Relaxed structures from a DFT study of Os on Co's site at the basal ⟨a⟩ edge dislocation in Co (P63/mmc)

They can include metastable forms and reference structures, such as a clean host or a free molecule. Learned potentials proposed many of the starting structures, and made any amorphous part.

The defect in the dipole's cell (Co743Os, net moment 1232.5 μB), relaxed in RPBE with the first 506 atoms held:
744
Lattice="39.1538 0 0 0.0682 24.4975 2.1788 0 0 8.7151" pbc="T T T"
Co 9.427 5.296 0.511
Co 12.111 5.293 0.528
Co 4.012 5.225 0.642
Co 6.728 5.303 0.561
Co 14.832 5.261 0.603
Co 19.924 0.987 0.742
Co 1.569 1.085 0.725
Co 17.309 1.12 0.718
Co 4.181 1.202 0.7
Co 14.694 1.227 0.691
Co 6.795 1.272 0.68
Co 9.428 1.291 0.673
Co 12.07 1.279 0.676
Co 25.227 4.828 0.71
Co 27.77 4.785 0.712
Co 30.311 4.782 0.713
Co 32.853 4.818 0.712
Co 22.678 4.904 0.705
Co 35.397 4.888 0.71
Co 20.113 5.01 0.694
Co 37.952 4.985 0.704
Co 1.378 5.101 0.686
Co 17.511 5.135 0.667
Co 27.724 0.73 0.791
Co 25.126 0.775 0.777
Co 22.529 0.862 0.76
Co 5.88 9.446 0.857
Co 10.704 9.447 0.927
Co 8.297 9.457 0.914
Co 13.114 9.45 0.887
Co 8.098 3.301 1.234
Co 10.758 3.294 1.22
Co 2.815 3.167 1.345
Co 16.056 3.208 1.316
Co 5.452 3.277 1.287
Co 13.414 3.287 1.257
Co 29.032 2.748 1.447
Co 23.881 2.838 1.432
Co 26.457 2.773 1.443
Co 31.605 2.765 1.446
Co 34.178 2.823 1.438
Co 21.295 2.939 1.408
Co 36.756 2.914 1.421
Co 0.197 3.033 1.391
Co 18.688 3.068 1.37
Co 26.546 6.84 1.409
Co 29.05 6.818 1.407
Co 31.555 6.834 1.409
Co 24.046 6.899 1.417
Co 34.058 6.886 1.416
Co 21.556 6.989 1.432
Co 36.555 6.968 1.428
Co 39.034 7.077 1.449
Co 24.162 10.996 1.392
Co 21.711 11.099 1.433
Co 21.816 15.221 1.413
Co 19.091 7.109 1.463
Co 2.326 7.209 1.496
Co 16.668 7.256 1.538
Co 19.27 11.233 1.478
Co 16.831 11.371 1.524
Co 19.377 15.364 1.459
Co 16.923 15.485 1.489
Co 7.018 15.61 1.521
Co 9.498 15.634 1.53
Co 11.977 15.621 1.527
Co 14.454 15.571 1.511
Co 4.726 7.351 1.606
Co 4.603 11.448 1.552
Co 7.053 11.51 1.598
Co 9.497 11.519 1.625
Co 11.937 11.513 1.614
Co 14.385 11.471 1.573
Co 7.105 7.394 1.748
Co 14.284 7.38 1.679
Co 9.499 7.357 1.81
Co 11.901 7.366 1.789
Co 8.084 5.301 2.708
Co 10.768 5.293 2.689
Co 13.466 5.29 2.739
Co 2.685 5.163 2.847
Co 16.184 5.202 2.819
Co 5.364 5.279 2.782
Co 24.104 8.946 2.848
Co 26.58 8.887 2.831
Co 24.179 13.047 2.793
Co 21.736 13.16 2.842
Co 21.909 17.282 2.842
Co 23.828 0.813 2.948
Co 21.228 0.921 2.93
Co 0.264 1.021 2.915
Co 2.875 1.147 2.892
Co 18.617 1.054 2.909
Co 5.487 1.244 2.867
Co 16.001 1.18 2.883
Co 8.109 1.286 2.854
Co 10.75 1.288 2.852
Co 13.384 1.26 2.861
Co 26.499 4.802 2.89
Co 29.041 4.779 2.891
Co 31.582 4.795 2.891
Co 34.124 4.849 2.89
Co 23.953 4.862 2.887
Co 36.673 4.933 2.886
Co 0.084 5.042 2.875
Co 21.398 4.954 2.88
Co 18.818 5.07 2.862
Co 21.639 9.041 2.872
Co 19.189 9.169 2.905
Co 2.234 9.27 2.934
Co 19.297 13.301 2.887
Co 16.854 13.429 2.932
Co 19.474 17.422 2.902
Co 17 17.535 2.927
Co 14.507 17.618 2.94
Co 6.996 17.656 2.944
Co 9.501 17.681 2.947
Co 12.005 17.668 2.946
Co 17.234 21.588 2.938
Co 4.356 21.657 2.92
Co 6.929 21.723 2.91
Co 12.077 21.736 2.91
Co 14.652 21.68 2.919
Co 9.502 21.751 2.907
Co 26.424 0.747 2.964
Co 16.754 9.315 2.956
Co 4.665 9.403 2.997
Co 14.325 9.43 3.032
Co 4.591 13.5 2.958
Co 14.402 13.522 2.971
Co 7.047 13.562 2.987
Co 9.499 13.581 2.998
Co 11.949 13.57 2.994
Co 22.46 21.324 3.022
Co 19.834 21.465 2.972
Co 9.501 9.449 3.107
Co 7.091 9.462 3.068
Co 11.908 9.45 3.091
Co 6.774 3.299 3.437
Co 9.428 3.297 3.399
Co 12.088 3.293 3.412
Co 1.503 3.099 3.549
Co 17.375 3.14 3.523
Co 4.133 3.23 3.496
Co 14.736 3.26 3.465
Co 25.169 2.801 3.617
Co 27.744 2.755 3.625
Co 30.319 2.752 3.626
Co 32.892 2.789 3.622
Co 22.59 2.884 3.6
Co 35.466 2.864 3.609
Co 19.995 3.001 3.57
Co 38.051 2.971 3.586
Co 27.798 6.824 3.586
Co 30.302 6.821 3.586
Co 22.799 6.94 3.602
Co 25.295 6.865 3.591
Co 32.807 6.855 3.591
Co 35.308 6.923 3.6
Co 20.319 7.046 3.622
Co 37.798 7.02 3.615
Co 1.109 7.141 3.646
Co 22.936 11.042 3.591
Co 25.389 10.961 3.555
Co 20.49 11.164 3.634
Co 23.031 15.149 3.56
Co 20.598 15.294 3.617
Co 15.861 19.616 3.647
Co 5.689 19.667 3.643
Co 8.231 19.712 3.642
Co 10.772 19.718 3.642
Co 13.314 19.685 3.644
Co 21.213 23.411 3.63
Co 18.601 23.545 3.607
Co 3.012 23.633 3.595
Co 5.606 23.722 3.579
Co 13.402 23.739 3.573
Co 15.998 23.662 3.589
Co 8.2 23.768 3.565
Co 10.802 23.773 3.561
Co 17.873 7.18 3.671
Co 3.531 7.281 3.721
Co 18.051 11.304 3.68
Co 3.38 11.396 3.708
Co 15.61 11.429 3.727
Co 18.152 15.428 3.654
Co 15.69 15.533 3.68
Co 5.779 15.585 3.692
Co 8.258 15.627 3.706
Co 10.738 15.632 3.709
Co 13.216 15.601 3.699
Co 23.664 19.266 3.73
Co 21.01 19.397 3.677
Co 18.421 19.517 3.656
Co 23.829 23.294 3.657
Co 15.473 7.331 3.782
Co 5.828 11.487 3.755
Co 8.277 11.519 3.794
Co 10.717 11.517 3.803
Co 13.16 11.499 3.775
Co 5.916 7.396 3.861
Co 13.095 7.382 3.925
Co 8.299 7.373 3.97
Co 10.701 7.354 3.988
Co 6.728 5.302 4.919
Co 9.427 5.296 4.868
Co 12.111 5.294 4.886
Co 14.694 1.227 5.049
Co 6.795 1.272 5.037
Co 9.428 1.291 5.031
Co 12.07 1.279 5.034
Co 1.378 5.101 5.043
Co 17.511 5.135 5.024
Co 4.011 5.226 4.999
Co 14.831 5.261 4.96
Co 25.342 8.911 5.017
Co 27.82 8.871 5.004
Co 22.87 8.989 5.038
Co 22.956 13.097 4.997
Co 20.517 13.23 5.044
Co 23.109 17.205 4.966
Co 27.724 0.73 5.149
Co 25.126 0.775 5.135
Co 22.529 0.862 5.118
Co 19.924 0.987 5.099
Co 1.569 1.085 5.083
Co 17.309 1.12 5.075
Co 4.181 1.202 5.058
Co 25.227 4.828 5.067
Co 27.77 4.785 5.07
Co 30.311 4.782 5.07
Co 32.853 4.818 5.07
Co 22.678 4.904 5.063
Co 35.397 4.888 5.068
Co 20.113 5.01 5.052
Co 37.952 4.985 5.061
Co 20.412 9.102 5.065
Co 1.014 9.201 5.09
Co 17.97 9.241 5.106
Co 3.45 9.34 5.14
Co 18.077 13.368 5.088
Co 15.628 13.481 5.131
Co 20.697 17.355 5.057
Co 18.241 17.482 5.096
Co 5.744 17.63 5.119
Co 13.257 17.647 5.123
Co 15.755 17.58 5.113
Co 8.248 17.673 5.125
Co 10.753 17.679 5.126
Co 18.531 21.53 5.132
Co 15.941 21.639 5.106
Co 5.642 21.695 5.093
Co 8.215 21.742 5.087
Co 10.789 21.749 5.087
Co 13.364 21.713 5.092
Co 5.88 9.446 5.214
Co 15.539 9.382 5.171
Co 13.114 9.45 5.245
Co 5.819 13.536 5.153
Co 8.274 13.576 5.174
Co 10.724 13.579 5.176
Co 13.175 13.552 5.164
Co 23.78 21.263 5.231
Co 21.144 21.395 5.174
Co 10.704 9.447 5.285
Co 8.297 9.457 5.272
Co 5.452 3.278 5.645
Co 8.099 3.301 5.591
Co 10.759 3.294 5.577
Co 13.414 3.287 5.615
Co 0.197 3.033 5.748
Co 18.688 3.068 5.727
Co 2.815 3.167 5.703
Co 16.056 3.208 5.674
Co 24.162 10.996 5.749
Co 6.902 23.75 5.75
Co 9.5 23.775 5.739
Co 12.103 23.761 5.744
Co 29.031 2.748 5.805
Co 23.881 2.838 5.789
Co 26.457 2.773 5.801
Co 31.605 2.765 5.803
Co 34.178 2.823 5.795
Co 21.295 2.939 5.766
Co 36.756 2.914 5.778
Co 26.546 6.84 5.767
Co 29.05 6.818 5.765
Co 31.555 6.834 5.767
Co 24.046 6.899 5.774
Co 34.058 6.886 5.774
Co 21.556 6.989 5.789
Co 36.555 6.968 5.786
Co 19.091 7.109 5.82
Co 39.034 7.077 5.806
Co 21.711 11.099 5.791
Co 19.27 11.233 5.835
Co 21.816 15.221 5.771
Co 19.377 15.364 5.816
Co 16.923 15.485 5.847
Co 19.71 19.459 5.843
Co 4.416 19.633 5.823
Co 17.138 19.57 5.829
Co 6.96 19.694 5.821
Co 9.501 19.72 5.82
Co 12.043 19.706 5.822
Co 14.587 19.655 5.824
Co 22.522 23.348 5.822
Co 25.137 23.254 5.847
Co 19.906 23.478 5.797
Co 17.298 23.608 5.777
Co 4.309 23.683 5.766
Co 14.7 23.706 5.76
Co 2.326 7.209 5.854
Co 16.668 7.256 5.895
Co 4.603 11.448 5.91
Co 16.831 11.371 5.882
Co 14.385 11.471 5.93
Co 7.018 15.61 5.879
Co 9.498 15.634 5.888
Co 11.977 15.621 5.884
Co 14.454 15.571 5.869
Co 22.325 19.331 5.877
Co 4.726 7.352 5.964
Co 14.284 7.38 6.036
Co 7.053 11.51 5.956
Co 9.497 11.519 5.982
Co 11.937 11.513 5.972
Co 7.105 7.393 6.106
Co 11.901 7.366 6.147
Co 9.498 7.357 6.167
Co 10.768 5.293 7.047
Co 5.364 5.28 7.14
Co 8.084 5.301 7.065
Co 13.467 5.29 7.097
Co 2.875 1.147 7.249
Co 5.487 1.244 7.225
Co 16.001 1.18 7.24
Co 8.109 1.286 7.211
Co 10.75 1.288 7.21
Co 13.385 1.26 7.218
Co 26.499 4.802 7.247
Co 29.041 4.779 7.249
Co 31.582 4.795 7.249
Co 34.124 4.849 7.248
Co 23.953 4.862 7.244
Co 36.673 4.933 7.244
Co 0.084 5.042 7.233
Co 21.398 4.954 7.237
Co 18.818 5.07 7.22
Co 2.685 5.163 7.205
Co 16.184 5.202 7.176
Co 24.104 8.946 7.205
Co 26.58 8.887 7.188
Co 21.639 9.041 7.229
Co 24.179 13.047 7.151
Co 21.736 13.16 7.199
Co 19.297 13.3 7.245
Co 21.909 17.282 7.2
Co 26.424 0.747 7.322
Co 23.828 0.813 7.305
Co 21.228 0.921 7.288
Co 0.264 1.021 7.273
Co 18.617 1.054 7.266
Co 19.189 9.169 7.262
Co 2.234 9.27 7.291
Co 16.754 9.314 7.314
Co 16.854 13.429 7.289
Co 4.591 13.5 7.315
Co 14.402 13.522 7.328
Co 7.047 13.562 7.345
Co 19.474 17.422 7.259
Co 17.001 17.535 7.285
Co 14.507 17.618 7.297
Co 6.996 17.656 7.302
Co 9.501 17.681 7.305
Co 12.005 17.668 7.304
Co 19.834 21.465 7.33
Co 17.234 21.588 7.296
Co 4.356 21.658 7.278
Co 6.929 21.723 7.268
Co 12.077 21.736 7.267
Co 14.652 21.68 7.276
Co 9.502 21.751 7.265
Co 4.665 9.403 7.354
Co 14.325 9.43 7.389
Co 7.091 9.461 7.426
Co 11.908 9.45 7.449
Co 9.499 13.581 7.356
Co 11.949 13.57 7.351
Co 22.461 21.324 7.38
Co 9.501 9.449 7.464
Co 6.773 3.299 7.794
Co 9.428 3.296 7.756
Co 12.088 3.293 7.769
Co 14.736 3.26 7.823
Co 19.995 3.001 7.927
Co 38.051 2.971 7.944
Co 1.503 3.099 7.906
Co 17.375 3.14 7.881
Co 4.133 3.23 7.853
Co 27.798 6.824 7.944
Co 30.302 6.821 7.944
Co 25.295 6.865 7.948
Co 32.807 6.855 7.948
Co 22.936 11.042 7.948
Co 25.389 10.961 7.912
Co 23.031 15.149 7.917
Co 5.605 23.722 7.937
Co 13.402 23.739 7.93
Co 15.998 23.662 7.947
Co 8.2 23.768 7.922
Co 10.802 23.773 7.919
Co 25.169 2.801 7.975
Co 27.744 2.755 7.982
Co 30.319 2.752 7.983
Co 32.892 2.789 7.979
Co 22.59 2.884 7.958
Co 35.466 2.864 7.967
Co 22.799 6.94 7.959
Co 35.308 6.923 7.958
Co 20.319 7.046 7.98
Co 37.798 7.02 7.973
Co 1.109 7.141 8.003
Co 17.873 7.18 8.028
Co 20.49 11.164 7.992
Co 18.051 11.304 8.037
Co 20.598 15.294 7.975
Co 18.152 15.428 8.011
Co 15.69 15.532 8.037
Co 5.779 15.585 8.049
Co 21.01 19.397 8.035
Co 18.421 19.517 8.013
Co 15.861 19.616 8.005
Co 5.689 19.667 8
Co 8.231 19.712 7.999
Co 10.772 19.718 8
Co 13.314 19.685 8.001
Co 23.829 23.294 8.014
Co 21.214 23.411 7.987
Co 18.601 23.545 7.965
Co 3.012 23.633 7.953
Co 3.531 7.281 8.078
Co 15.473 7.33 8.139
Co 3.38 11.396 8.066
Co 15.61 11.429 8.085
Co 5.828 11.487 8.112
Co 13.16 11.5 8.132
Co 8.258 15.627 8.063
Co 10.738 15.632 8.067
Co 13.216 15.601 8.056
Co 23.664 19.265 8.088
Co 5.916 7.397 8.218
Co 8.276 11.519 8.152
Co 10.717 11.517 8.16
Co 8.298 7.372 8.327
Co 10.701 7.354 8.346
Co 13.095 7.382 8.282
Co 23.109 17.205 9.323
Co 25.342 8.911 9.374
Co 27.82 8.871 9.362
Co 22.87 8.989 9.395
Co 20.412 9.102 9.423
Co 1.014 9.201 9.448
Co 22.956 13.097 9.354
Co 20.517 13.23 9.401
Co 18.077 13.368 9.446
Co 20.697 17.355 9.415
Co 5.642 21.695 9.45
Co 8.215 21.742 9.444
Co 10.789 21.749 9.444
Co 13.364 21.713 9.449
Co 17.97 9.241 9.464
Co 3.45 9.34 9.498
Co 15.539 9.382 9.529
Co 5.819 13.536 9.511
Co 15.628 13.481 9.489
Co 8.274 13.576 9.531
Co 10.724 13.579 9.534
Co 13.175 13.551 9.521
Co 18.241 17.482 9.453
Co 5.744 17.63 9.477
Co 13.257 17.647 9.48
Co 15.755 17.58 9.471
Co 8.248 17.673 9.482
Co 10.753 17.679 9.484
Co 21.144 21.395 9.532
Co 18.531 21.53 9.49
Co 15.941 21.639 9.463
Co 23.78 21.263 9.588
Co 17.298 23.608 10.134
Co 4.309 23.683 10.124
Co 6.902 23.75 10.108
Co 14.7 23.706 10.117
Co 9.5 23.776 10.097
Co 12.103 23.761 10.102
Co 22.325 19.33 10.234
Co 19.71 19.459 10.2
Co 4.416 19.632 10.18
Co 17.138 19.57 10.187
Co 6.96 19.694 10.178
Co 9.501 19.72 10.178
Co 12.043 19.706 10.179
Co 14.587 19.655 10.181
Co 22.522 23.348 10.18
Co 25.137 23.254 10.204
Co 19.906 23.478 10.154
Co 38.118 0.959 0.745
Co 30.327 0.727 0.792
Co 32.924 0.763 0.778
Co 35.518 0.844 0.762
Co 24.244 15.087 1.343
Co 26.614 10.936 1.365
Co 29.064 10.916 1.358
Co 31.516 10.928 1.365
Co 33.973 10.979 1.39
Co 36.427 11.074 1.426
Co 36.341 15.19 1.406
Co 38.779 15.331 1.45
Co 38.873 11.199 1.465
Co 2.16 11.332 1.507
Co 2.076 15.454 1.481
Co 4.542 15.549 1.503
Co 29.031 17.145 2.55
Co 26.656 17.125 2.585
Co 31.39 17.089 2.596
Co 26.626 12.989 2.749
Co 29.065 12.975 2.732
Co 24.29 17.137 2.714
Os 33.834 17.159 2.725
Co 29.059 8.863 2.824
Co 31.539 8.879 2.831
Co 34.018 8.93 2.847
Co 31.508 12.977 2.751
Co 33.961 13.035 2.793
Co 36.41 13.129 2.835
Co 36.292 17.256 2.842
Co 36.817 0.9 2.933
Co 36.488 9.018 2.867
Co 38.945 9.134 2.893
Co 38.85 13.265 2.877
Co 2.14 13.395 2.917
Co 38.705 17.392 2.894
Co 2.011 17.506 2.92
Co 4.497 17.596 2.935
Co 1.779 21.56 2.938
Co 29.026 0.723 2.972
Co 31.626 0.74 2.964
Co 34.22 0.798 2.95
Co 35.723 21.32 3.011
Co 38.339 21.441 2.968
Co 25.102 21.222 3.082
Co 27.757 21.203 3.13
Co 30.423 21.193 3.129
Co 33.073 21.221 3.078
Co 27.862 15.047 3.439
Co 30.265 15.033 3.442
Co 27.84 10.921 3.539
Co 30.289 10.916 3.538
Co 32.681 15.034 3.491
Co 25.454 15.052 3.486
Co 32.743 10.948 3.554
Co 35.2 11.022 3.586
Co 37.652 11.132 3.625
Co 35.135 15.118 3.561
Co 37.564 15.262 3.61
Co 0.851 15.395 3.646
Co 3.146 19.59 3.645
Co 36.964 23.392 3.634
Co 0.415 23.514 3.613
Co 0.94 11.265 3.664
Co 3.308 15.505 3.672
Co 34.541 19.31 3.742
Co 37.172 19.379 3.672
Co 0.593 19.489 3.653
Co 26.45 23.227 3.675
Co 29.09 23.206 3.68
Co 31.727 23.221 3.675
Co 34.35 23.282 3.658
Co 26.392 19.206 3.813
Co 29.089 19.202 3.845
Co 31.815 19.176 3.792
Co 27.857 17.139 4.737
Co 30.248 17.126 4.746
Co 25.48 17.112 4.818
Co 25.403 13.01 4.949
Co 27.847 12.98 4.915
Co 30.287 12.971 4.916
Co 32.617 17.07 4.883
Co 30.298 8.866 5.005
Co 32.778 8.9 5.016
Co 35.255 8.97 5.035
Co 32.734 12.993 4.952
Co 35.185 13.069 4.996
Co 37.627 13.198 5.035
Co 35.043 17.199 4.987
Co 37.465 17.328 5.047
Co 30.326 0.726 5.148
Co 32.924 0.764 5.136
Co 35.518 0.843 5.12
Co 38.117 0.959 5.103
Co 37.719 9.072 5.058
Co 0.916 13.332 5.077
Co 3.364 13.452 5.117
Co 0.767 17.452 5.089
Co 3.249 17.554 5.107
Co 0.482 21.501 5.131
Co 3.069 21.612 5.106
Co 34.39 21.263 5.238
Co 37.028 21.375 5.168
Co 26.426 21.207 5.289
Co 29.087 21.2 5.313
Co 31.748 21.19 5.281
Co 26.66 15.045 5.637
Co 29.064 15.045 5.613
Co 31.472 15.023 5.644
Co 26.614 10.936 5.723
Co 29.063 10.915 5.717
Co 31.515 10.926 5.723
Co 33.972 10.979 5.746
Co 24.243 15.087 5.701
Co 33.906 15.068 5.698
Co 36.428 11.071 5.783
Co 38.873 11.199 5.823
Co 36.337 15.2 5.759
Co 38.777 15.332 5.808
Co 2.076 15.453 5.839
Co 38.457 19.431 5.841
Co 1.87 19.542 5.827
Co 33.034 23.242 5.846
Co 35.657 23.332 5.823
Co 38.267 23.45 5.803
Co 1.715 23.576 5.782
Co 2.16 11.332 5.865
Co 4.542 15.549 5.861
Co 33.15 19.203 5.946
Co 35.852 19.318 5.874
Co 27.768 23.212 5.857
Co 30.412 23.208 5.856
Co 25.027 19.219 5.952
Co 27.741 19.206 6.015
Co 30.436 19.195 6.005
Co 26.669 17.125 6.942
Co 29.062 17.142 6.908
Co 31.452 17.107 6.973
Co 26.627 12.989 7.107
Co 29.067 12.977 7.09
Co 31.509 12.975 7.111
Co 24.295 17.137 7.071
Co 33.846 17.116 7.081
Co 29.058 8.863 7.182
Co 31.538 8.878 7.189
Co 34.017 8.929 7.204
Co 36.489 9.017 7.225
Co 33.96 13.026 7.152
Co 36.408 13.132 7.192
Co 38.849 13.267 7.235
Co 36.254 17.258 7.179
Co 29.025 0.724 7.329
Co 31.625 0.74 7.321
Co 34.22 0.799 7.306
Co 36.817 0.899 7.29
Co 38.946 9.134 7.251
Co 2.139 13.396 7.275
Co 38.688 17.392 7.25
Co 2.005 17.506 7.277
Co 4.496 17.596 7.292
Co 38.334 21.436 7.327
Co 1.777 21.559 7.295
Co 25.101 21.223 7.44
Co 33.068 21.208 7.439
Co 35.715 21.309 7.375
Co 27.754 21.205 7.486
Co 30.414 21.199 7.479
Co 27.865 15.048 7.797
Co 30.27 15.039 7.799
Co 32.688 15.041 7.842
Co 25.455 15.053 7.843
Co 27.84 10.922 7.897
Co 30.289 10.917 7.896
Co 32.744 10.945 7.91
Co 35.2 11.02 7.942
Co 35.123 15.121 7.902
Co 37.651 11.133 7.982
Co 0.94 11.265 8.022
Co 37.555 15.265 7.964
Co 0.847 15.396 8.003
Co 3.307 15.505 8.029
Co 37.156 19.369 8.033
Co 0.589 19.487 8.01
Co 3.145 19.59 8.003
Co 26.449 23.228 8.032
Co 29.089 23.208 8.038
Co 31.727 23.221 8.031
Co 34.346 23.28 8.012
Co 36.961 23.387 7.992
Co 0.413 23.513 7.97
Co 34.515 19.253 8.067
Co 26.388 19.206 8.168
Co 29.079 19.206 8.199
Co 31.763 19.201 8.162
Co 27.861 17.141 9.091
Co 30.259 17.133 9.102
Co 25.481 17.112 9.174
Co 32.643 17.107 9.171
Co 25.403 13.01 9.306
Co 27.848 12.982 9.272
Co 30.285 12.975 9.275
Co 32.733 12.99 9.307
Co 35.189 13.068 9.349
Co 35.064 17.175 9.279
Co 30.299 8.866 9.363
Co 32.779 8.9 9.375
Co 35.254 8.97 9.393
Co 37.719 9.073 9.416
Co 37.629 13.201 9.393
Co 0.917 13.332 9.434
Co 37.47 17.326 9.405
Co 0.768 17.451 9.444
Co 3.365 13.452 9.474
Co 3.249 17.554 9.464
Co 37.027 21.366 9.528
Co 0.481 21.499 9.487
Co 3.068 21.612 9.464
Co 26.425 21.208 9.646
Co 31.732 21.214 9.639
Co 34.4 21.258 9.579
Co 29.084 21.204 9.671
Co 26.664 15.045 9.993
Co 29.071 15.049 9.97
Co 31.483 15.031 9.991
Co 33.909 15.059 10.036
Co 1.714 23.575 10.139
Co 35.831 19.303 10.233
Co 38.454 19.429 10.196
Co 1.869 19.541 10.184
Co 27.766 23.214 10.215
Co 30.406 23.213 10.219
Co 33.04 23.245 10.202
Co 35.656 23.333 10.179
Co 38.264 23.449 10.158
Co 25.027 19.218 10.311
Co 33.129 19.267 10.263
Co 27.735 19.207 10.372
Co 30.415 19.203 10.37
